Relaxed structures: I41/amd LuPO4(100) on Pnma GeS(100)

2 cells of LuPO4(100) on 5 of GeS(100), with [001] along [011]; the film is strained by +4.0% and −3.7% in the plane and +0.5% along its normal. The learned potential PET-MAD placed the film on the substrate, for up to three pairs of terminations. DFT then relaxed up to 6 Å on each side of the interface, with the rest of the substrate held and the rest of the film rigid, and the same atoms of each slab alone.

The interface (50 Ge, 24 Lu, 96 O, 24 P and 50 S atoms), relaxed in r2SCAN+rVV10:
244
Lattice="3.6021 4.4093 0 -10.8062 8.8186 0 0 0 60.48" pbc="T T F"
Ge -0.901 2.646 7.272
Ge -8.105 7.055 7.272
Ge -4.503 7.055 7.272
Ge -0.901 7.055 7.272
Ge -8.105 11.464 7.272
S -2.699 4.247 7.583
S 0.903 4.247 7.583
S -9.903 8.656 7.583
S -6.301 8.656 7.583
S -2.699 8.656 7.583
S -0.897 2.056 9.614
S -4.499 6.465 9.614
S -0.897 6.465 9.614
S -8.101 10.875 9.614
S -4.499 10.875 9.614
Ge -2.698 4.867 9.915
Ge 0.904 4.867 9.915
Ge -9.902 9.276 9.915
Ge -6.3 9.276 9.915
Ge -2.698 9.276 9.915
Ge -4.503 3.83 12.637
Ge -0.9 3.83 12.637
Ge 2.702 3.83 12.637
Ge -8.105 8.239 12.637
Ge -4.503 8.239 12.637
S -2.702 2.235 12.933
S 0.901 2.235 12.933
S -6.304 6.644 12.933
S -2.702 6.644 12.933
S -6.304 11.054 12.933
S -4.503 4.44 15.002
S -0.9 4.44 15.002
S 2.702 4.44 15.002
S -8.105 8.849 15.002
S -4.503 8.849 15.002
Ge 0.9 1.626 15.298
Ge -6.304 6.035 15.298
Ge -2.702 6.035 15.298
Ge 0.9 6.035 15.298
Ge -6.304 10.444 15.298
Ge -0.9 2.784 17.896
Ge -8.105 7.193 17.896
Ge -4.503 7.193 17.896
Ge -0.901 7.193 17.896
Ge -8.105 11.602 17.896
S -2.702 4.379 18.192
S 0.901 4.379 18.192
S -9.906 8.788 18.192
S -6.304 8.788 18.192
S -2.702 8.788 18.192
S -0.9 2.174 20.262
S -4.503 6.584 20.262
S -0.9 6.584 20.262
S -8.105 10.993 20.262
S -4.503 10.993 20.262
Ge -2.702 4.988 20.557
Ge 0.9 4.988 20.557
Ge -9.906 9.398 20.557
Ge -6.304 9.398 20.557
Ge -2.702 9.398 20.557
Ge -4.503 3.83 23.156
Ge -0.9 3.83 23.156
Ge 2.702 3.83 23.156
Ge -8.105 8.239 23.156
Ge -4.503 8.239 23.156
S -2.702 2.235 23.451
S 0.901 2.235 23.451
S -6.304 6.644 23.451
S -2.702 6.644 23.451
S -6.304 11.054 23.451
S -4.503 4.44 25.521
S -0.9 4.44 25.521
S 2.702 4.44 25.521
S -8.105 8.849 25.521
S -4.503 8.849 25.521
Ge 0.9 1.626 25.816
Ge -6.304 6.035 25.816
Ge -2.702 6.035 25.816
Ge 0.9 6.035 25.816
Ge -6.304 10.444 25.816
Ge -8.101 7.121 28.466
Ge -0.888 7.117 28.523
Ge -8.114 11.541 28.458
Ge -0.905 2.699 28.564
Ge -4.495 7.11 28.579
S 0.892 4.303 28.764
S -9.912 8.728 28.761
S -6.293 8.707 28.835
S -2.696 8.718 28.784
S -2.695 4.309 28.885
S -8.113 10.93 30.811
S -4.511 10.933 30.793
S -0.887 2.048 30.922
S -0.881 6.52 30.859
S -4.499 6.499 30.961
Ge 0.896 4.868 31.144
Ge -9.874 9.275 31.103
Ge -2.743 9.28 31.138
Ge -2.668 4.951 31.201
Ge -6.305 9.383 31.153
O 1.093 5.859 33.772
O -1.963 7.578 33.779
O -4.29 10.246 33.778
O -7.37 11.994 33.776
O 0.164 1.077 34.871
O 0.779 3.547 34.874
O -3.379 3.959 34.906
O -1.086 5.063 34.89
P 0.463 5.064 34.897
O -5.242 5.479 34.872
O -4.626 7.949 34.892
O -8.777 8.377 34.88
P -1.327 8.368 34.898
O -6.483 9.477 34.902
P -4.933 9.468 34.904
P -6.727 12.786 34.891
Lu -1.364 2.825 35.007
Lu -3.104 6.205 35.011
Lu -6.766 7.232 35.014
Lu -8.498 10.62 35.016
O 1.032 5.748 36.176
O -1.895 7.69 36.184
O -4.369 10.159 36.184
O -7.286 12.107 36.181
O -1.029 3.22 37.153
O -3.431 5.808 37.155
O -6.435 7.632 37.156
O -8.831 10.219 37.155
O 1.116 3.921 38.348
Lu 1.366 6.163 38.348
Lu -2.224 7.277 38.347
O -4.288 8.33 38.35
Lu -7.624 11.688 38.348
O -0.171 0.702 38.352
O -3.674 3.572 38.36
P -0.418 3.966 38.354
O -5.575 5.11 38.354
P -4.041 5.063 38.357
O -0.784 5.458 38.355
O -9.076 7.982 38.359
P -5.822 8.377 38.356
P -9.443 9.473 38.357
O -6.188 9.868 38.358
Lu -4.036 10.572 38.35
O -1.002 3.227 39.565
O -3.455 5.805 39.565
O -6.405 7.636 39.565
O -8.858 10.214 39.565
O 1.051 5.802 40.53
O -1.905 7.636 40.529
O -4.352 10.211 40.53
O -7.308 12.045 40.529
O 0.112 1.052 41.734
Lu -1.329 2.858 41.733
O 0.833 3.57 41.735
O -3.394 3.931 41.732
O -1.063 5.1 41.733
P 0.465 5.058 41.734
O -5.291 5.461 41.734
Lu -3.126 6.169 41.734
Lu -6.732 7.268 41.733
O -4.571 7.98 41.735
O -8.797 8.341 41.732
P -1.321 8.383 41.733
O -6.466 9.509 41.733
P -4.938 9.467 41.734
Lu -8.53 10.578 41.734
P -6.724 12.792 41.733
O 1.047 5.805 42.937
O -1.903 7.637 42.937
O -4.356 10.214 42.937
O -7.306 12.046 42.937
O -1.004 3.227 43.902
O -3.452 5.802 43.902
O -6.407 7.636 43.902
O -8.855 10.211 43.902
O -0.163 0.691 45.105
O -3.67 3.57 45.107
O 1.109 3.931 45.104
P -0.42 3.974 45.105
O -5.566 5.1 45.105
P -4.037 5.058 45.106
O -0.788 5.461 45.106
Lu 1.376 6.169 45.106
Lu -2.23 7.268 45.106
O -9.073 7.98 45.107
O -4.295 8.341 45.104
P -5.823 8.383 45.105
P -9.441 9.467 45.106
O -6.191 9.87 45.106
Lu -4.027 10.578 45.106
Lu -7.633 11.677 45.106
O -1.002 3.227 46.309
O -3.455 5.805 46.31
O -6.405 7.636 46.309
O -8.858 10.214 46.31
O 1.051 5.802 47.275
O -1.905 7.636 47.274
O -4.352 10.211 47.275
O -7.308 12.045 47.274
O 0.106 1.038 48.487
Lu -1.314 2.874 48.512
O 0.839 3.584 48.489
O -3.397 3.907 48.498
O -1.062 5.124 48.497
P 0.471 5.07 48.489
O -5.298 5.447 48.487
Lu -3.139 6.154 48.51
Lu -6.717 7.283 48.512
O -4.564 7.993 48.489
O -8.8 8.316 48.498
P -1.326 8.37 48.488
O -6.465 9.533 48.497
P -4.933 9.48 48.489
Lu -8.542 10.563 48.51
P -6.73 12.78 48.488
O 1.074 5.802 49.697
O -1.93 7.638 49.696
O -4.329 10.211 49.697
O -7.333 12.047 49.696
O -0.971 3.298 50.699
O -3.491 5.735 50.7
O -6.374 7.707 50.699
O -8.894 10.144 50.7
Lu -2.194 1.804 51.851
Lu -7.597 6.213 51.851
Lu -2.27 7.227 51.851
Lu -7.673 11.636 51.851
O -0.182 0.661 52.011
O -3.723 3.549 52.008
P -0.429 3.97 52.002
O 1.119 3.964 52.015
O -5.585 5.07 52.011
P -4.037 5.064 52.001
O -0.744 5.484 52.008
O -9.126 7.958 52.008
P -5.832 8.379 52.002
O -4.284 8.373 52.015
P -9.44 9.473 52.001
O -6.147 9.893 52.008
O -1.072 3.185 53.121
O -3.394 5.846 53.121
O -6.475 7.594 53.121
O -8.797 10.256 53.121

The strained slab of I41/amd LuPO4(100) alone (24 Lu, 96 O and 24 P atoms), relaxed in r2SCAN+rVV10:
144
Lattice="3.6021 4.4093 0 -10.8062 8.8186 0 0 0 33.6" pbc="T T F"
O 1.12 5.85 7.145
O -1.968 7.584 7.145
O -4.283 10.26 7.145
O -7.371 11.993 7.145
O -3.372 3.968 8.246
O -1.078 5.058 8.246
O -8.775 8.377 8.246
O -6.481 9.467 8.246
O 0.171 1.075 8.25
O 0.782 3.541 8.251
P 0.474 5.062 8.259
O -5.232 5.485 8.25
O -4.621 7.95 8.251
P -1.322 8.373 8.259
P -4.929 9.471 8.259
P -6.725 12.782 8.259
Lu -1.36 2.815 8.404
Lu -3.09 6.211 8.404
Lu -6.763 7.224 8.404
Lu -8.493 10.62 8.404
O 1.025 5.743 9.554
O -1.873 7.692 9.554
O -4.378 10.153 9.554
O -7.276 12.101 9.554
O -1.03 3.22 10.536
O -3.421 5.807 10.536
O -6.433 7.629 10.536
O -8.824 10.216 10.536
O -0.166 0.7 11.728
O -3.669 3.571 11.739
O 1.118 3.918 11.728
P -0.416 3.965 11.737
O -5.569 5.109 11.728
P -4.035 5.062 11.737
O -0.782 5.456 11.738
Lu 1.368 6.159 11.727
Lu -2.217 7.277 11.727
O -9.072 7.981 11.739
O -4.285 8.327 11.728
P -5.819 8.375 11.737
P -9.438 9.471 11.737
O -6.185 9.866 11.738
Lu -4.035 10.568 11.727
Lu -7.62 11.687 11.727
O -0.999 3.225 12.945
O -3.452 5.803 12.945
O -6.402 7.635 12.945
O -8.855 10.213 12.945
O 1.054 5.8 13.91
O -1.902 7.634 13.91
O -4.349 10.209 13.91
O -7.305 12.044 13.91
O 0.115 1.05 15.114
Lu -1.327 2.857 15.114
O 0.835 3.569 15.115
O -3.391 3.929 15.112
O -1.06 5.098 15.113
P 0.468 5.056 15.114
O -5.288 5.459 15.114
Lu -3.124 6.167 15.114
Lu -6.73 7.266 15.114
O -4.568 7.978 15.115
O -8.794 8.339 15.112
P -1.318 8.381 15.113
O -6.463 9.508 15.113
P -4.935 9.465 15.114
Lu -8.527 10.576 15.114
P -6.721 12.79 15.113
O 1.05 5.803 16.318
O -1.9 7.635 16.317
O -4.353 10.213 16.318
O -7.303 12.044 16.317
O -1.001 3.225 17.282
O -3.449 5.8 17.283
O -6.404 7.634 17.282
O -8.852 10.209 17.283
O -0.16 0.689 18.485
O -3.667 3.569 18.487
O 1.112 3.93 18.484
P -0.418 3.972 18.486
O -5.563 5.098 18.485
P -4.035 5.056 18.486
O -0.785 5.459 18.486
Lu 1.379 6.167 18.486
Lu -2.227 7.266 18.486
O -9.07 7.978 18.487
O -4.292 8.339 18.484
P -5.821 8.381 18.486
P -9.438 9.465 18.486
O -6.189 9.868 18.486
Lu -4.024 10.576 18.486
Lu -7.63 11.675 18.486
O -0.999 3.225 19.69
O -3.452 5.803 19.69
O -6.402 7.635 19.69
O -8.855 10.213 19.69
O 1.054 5.8 20.655
O -1.902 7.634 20.655
O -4.349 10.209 20.655
O -7.305 12.044 20.655
O 0.108 1.036 21.868
Lu -1.311 2.872 21.892
O 0.842 3.582 21.869
O -3.394 3.905 21.878
O -1.059 5.122 21.878
P 0.473 5.069 21.869
O -5.295 5.446 21.868
Lu -3.136 6.152 21.891
Lu -6.714 7.281 21.892
O -4.561 7.991 21.869
O -8.797 8.314 21.878
P -1.324 8.368 21.869
O -6.462 9.531 21.878
P -4.93 9.478 21.869
Lu -8.539 10.561 21.891
P -6.727 12.778 21.869
O 1.077 5.8 23.077
O -1.927 7.636 23.076
O -4.327 10.21 23.077
O -7.33 12.045 23.076
O -0.968 3.296 24.08
O -3.489 5.733 24.08
O -6.372 7.705 24.08
O -8.892 10.142 24.08
Lu -2.191 1.802 25.231
Lu -7.594 6.211 25.231
Lu -2.267 7.225 25.231
Lu -7.67 11.634 25.231
O -0.179 0.659 25.391
O -3.72 3.547 25.388
P -0.427 3.968 25.383
O 1.122 3.962 25.395
O -5.582 5.068 25.391
P -4.034 5.062 25.381
O -0.741 5.482 25.388
O -9.124 7.957 25.388
P -5.83 8.377 25.383
O -4.282 8.371 25.395
P -9.437 9.471 25.381
O -6.144 9.891 25.388
O -1.069 3.183 26.502
O -3.391 5.845 26.501
O -6.472 7.593 26.502
O -8.794 10.254 26.501
